Relaxed structures: Cmc21 K2Se3(110) on R-3m CaUO4(01-12)

1 cell of K2Se3(110) on 2 of CaUO4(01-12), with [1-10] along [01-1-1]; the film is strained by +1.8% and −2.3% in the plane and +0.5% along its normal. The learned potential PET-MAD placed the film on the substrate, for up to three pairs of terminations. DFT then relaxed up to 6 Å on each side of the interface, with the rest of the substrate held and the rest of the film rigid, and the same atoms of each slab alone.

The interface (12 Ca, 16 K, 48 O, 24 Se and 12 U atoms), relaxed in r2SCAN+rVV10:
112
Lattice="0 6.286 0 -7.7145 0 0 0 0 56" pbc="T T F"
O -5.778 2.618 6.549
O -1.92 2.618 6.549
O -3.861 5.2 6.658
O -0.004 5.2 6.658
Ca -5.786 0.322 7.427
Ca -1.929 0.322 7.427
U -3.864 3.437 7.438
U -0.007 3.437 7.438
O -7.712 1.591 8.125
O -3.854 1.591 8.125
O -5.791 4.394 8.299
O -1.933 4.394 8.299
O -3.86 3.753 9.72
O -0.002 3.753 9.72
O -5.787 0.228 9.839
O -1.93 0.228 9.839
U -5.789 4.672 10.544
U -1.932 4.672 10.544
Ca -3.859 1.531 10.561
Ca -0.002 1.531 10.561
O -5.788 2.833 11.26
O -1.93 2.833 11.26
O -3.857 5.576 11.4
O 0 5.576 11.4
O -5.786 4.998 12.809
O -1.929 4.998 12.809
O -3.857 1.436 12.968
O 0 1.436 12.968
Ca -5.786 2.736 13.667
Ca -1.929 2.736 13.667
U -3.857 5.879 13.667
U 0 5.879 13.667
O -3.857 4.035 14.365
O 0 4.035 14.365
O -5.786 0.473 14.524
O -1.929 0.473 14.524
O -3.857 6.182 15.933
O 0 6.182 15.933
O -5.786 2.619 16.092
O -1.929 2.619 16.092
U -5.786 0.776 16.79
U -1.929 0.776 16.79
Ca -3.857 3.919 16.79
Ca 0 3.919 16.79
O -5.786 5.219 17.489
O -1.929 5.219 17.489
O -3.857 1.657 17.648
O 0 1.657 17.648
O -5.789 1.072 19.062
O -1.929 1.086 19.066
O -3.853 3.804 19.216
O -0.001 3.802 19.204
U -3.853 1.966 19.924
U -0.001 1.96 19.91
Ca -5.792 5.111 19.905
Ca -1.931 5.112 19.893
O -3.855 0.121 20.619
O -0.016 0.117 20.623
O -5.796 2.856 20.757
O -1.908 2.882 20.786
O -7.71 2.223 22.182
O -3.845 2.256 22.159
O -5.806 5.041 22.303
O -1.981 5.044 22.347
Ca -3.921 0.002 23.034
U -5.824 3.163 23.005
U -1.899 3.23 23.039
Ca -7.702 0.009 23.062
O -5.769 1.377 23.866
O -1.931 1.531 23.878
O -7.702 4.015 23.881
O -4.104 3.892 23.988
Se -2.677 5.105 25.722
K -3.716 2.027 26.055
Se -1.144 0.138 27.025
K -5.509 5.434 27.658
Se -6.426 2.27 27.83
Se -2.509 0.69 28.888
K -1.5 3.825 28.899
Se -4.953 2.904 29.608
Se -6.342 4.447 30.802
K -7.553 1.262 30.925
K -3.698 6.21 31.9
Se -2.491 3.023 31.984
Se -1.108 4.572 33.181
K -5.372 3.611 33.868
Se -6.334 0.41 33.967
Se -2.508 5.189 35.018
K -1.51 2.01 35.095
Se -4.937 1.079 35.794
Se -6.357 2.586 36.988
K -7.553 5.696 37.067
K -3.698 4.341 38.074
Se -2.491 1.154 38.158
Se -1.108 2.703 39.356
K -5.372 1.743 40.042
Se -6.334 4.827 40.142
Se -2.508 3.321 41.193
K -1.51 0.142 41.27
Se -4.937 5.496 41.969
Se -6.357 0.718 43.162
K -7.553 3.827 43.242
K -3.698 2.473 44.249
Se -2.491 5.572 44.333
Se -1.121 0.832 45.559
K -5.374 6.168 46.249
Se -6.343 2.987 46.263
Se -2.513 1.379 47.425
K -1.6 4.476 47.381
Se -5.146 3.655 48.22
K -7.436 1.641 49.283
Se -6.749 4.803 49.527

The strained slab of Cmc21 K2Se3(110) alone (16 K and 24 Se atoms), relaxed in r2SCAN+rVV10:
40
Lattice="0 6.286 0 -7.7145 0 0 0 0 38.4" pbc="T T F"
Se -2.895 5.216 7.246
K -3.602 2.091 7.473
Se -1.304 0.093 8.556
Se -6.372 2.336 9.356
K -5.47 5.521 9.396
Se -2.507 0.744 10.512
K -1.522 3.852 10.52
Se -4.98 2.883 11.226
Se -6.361 4.425 12.438
K -7.58 1.27 12.563
K -3.719 6.236 13.527
Se -2.512 3.049 13.611
Se -1.13 4.598 14.808
K -5.394 3.637 15.495
Se -6.355 0.436 15.594
Se -2.53 5.215 16.645
K -1.531 2.036 16.722
Se -4.959 1.105 17.421
Se -6.379 2.612 18.615
K -7.575 5.721 18.694
K -3.719 4.367 19.701
Se -2.512 1.18 19.785
Se -1.13 2.729 20.983
K -5.394 1.769 21.669
Se -6.355 4.853 21.768
Se -2.53 3.346 22.82
K -1.531 0.168 22.896
Se -4.959 5.522 23.596
Se -6.379 0.744 24.789
K -7.575 3.853 24.869
K -3.719 2.498 25.876
Se -2.512 5.597 25.96
Se -1.142 0.858 27.186
Se -6.364 3.013 27.89
K -5.396 6.194 27.875
K -1.622 4.502 29.008
Se -2.534 1.405 29.052
Se -5.167 3.681 29.846
K -7.458 1.667 30.91
Se -6.77 4.829 31.154
